Relaxed crystal structures

Na2PdTe2 (Immm), relaxed in r2SCAN+rVV10:
{"group": "Immm", "cell": {"a": 3.902, "b": 7.501, "c": 9.149}, "sites": [["Na", "4j", 0.5, 0, 0.2902], ["Pd", "2a", 0, 0, 0], ["Te", "4h", 0.5, 0.2386, 0]]}

K2RhTe2 (Immm), relaxed in r2SCAN+rVV10:
{"group": "Immm", "cell": {"a": 3.976, "b": 7.971, "c": 10.016}, "sites": [["K", "4j", 0.5, 0, 0.3033], ["Rh", "2a", 0, 0, 0], ["Te", "4h", 0.5, 0.2169, 0]]}

Na2NiTe2 (C2/m), relaxed in r2SCAN+rVV10:
{"group": "C2/m", "cell": {"a": 11.318, "b": 3.787, "c": 6.347, "beta": 104.77}, "sites": [["Na", "4i", 0.3441, 0, 0.2578], ["Ni", "2a", 0, 0, 0], ["Te", "4i", 0.3853, 0, 0.7738]]}

KRh2Te2 (I4/mmm), relaxed in r2SCAN+rVV10:
{"group": "I4/mmm", "cell": {"a": 4.087, "c": 14.632}, "sites": [["K", "2a", 0, 0, 0], ["Rh", "4d", 0, 0.5, 0.25], ["Te", "4e", 0, 0, 0.3606]]}

KCu2Te2 (Pnnm), relaxed in r2SCAN+rVV10:
{"group": "Pnnm", "cell": {"a": 10.117, "b": 6.701, "c": 4.314}, "sites": [["K", "2a", 0, 0, 0], ["Cu", "4g", 0.2083, 0.5, 0], ["Te", "4g", 0.33, 0.8216, 0]]}

Li2PdTe2 (P-3m1), relaxed in r2SCAN+rVV10:
{"group": "P-3m1", "cell": {"a": 4.379, "c": 6.558}, "sites": [["Li", "2d", "1/3", "2/3", 0.6432], ["Pd", "1a", 0, 0, 0], ["Te", "2d", "1/3", "2/3", 0.217]]}

Li2RuTe2 (P-3m1), relaxed in r2SCAN+rVV10:
{"group": "P-3m1", "cell": {"a": 4.245, "c": 6.403}, "sites": [["Li", "2d", "1/3", "2/3", 0.6418], ["Ru", "1a", 0, 0, 0], ["Te", "2d", "1/3", "2/3", 0.1988]]}

K2PdTe2 (Immm), relaxed in PBEsol:
{"group": "Immm", "cell": {"a": 3.991, "b": 7.76, "c": 10.254}, "sites": [["K", "4j", 0.5, 0, 0.2974], ["Pd", "2a", 0, 0, 0], ["Te", "4h", 0.5, 0.2224, 0]]}

Na2PdTe2 (C2/m), relaxed in r2SCAN:
{"group": "C2/m", "cell": {"a": 11.321, "b": 3.996, "c": 6.443, "beta": 105.34}, "sites": [["Na", "4i", 0.3453, 0, 0.2508], ["Pd", "2a", 0, 0, 0], ["Te", "4i", 0.3786, 0, 0.7636]]}

Na2PdTe2 (C2/m), relaxed in r2SCAN+rVV10:
{"group": "C2/m", "cell": {"a": 11.209, "b": 3.979, "c": 6.389, "beta": 105.78}, "sites": [["Na", "4i", 0.346, 0, 0.2492], ["Pd", "2a", 0, 0, 0], ["Te", "4i", 0.3767, 0, 0.7602]]}
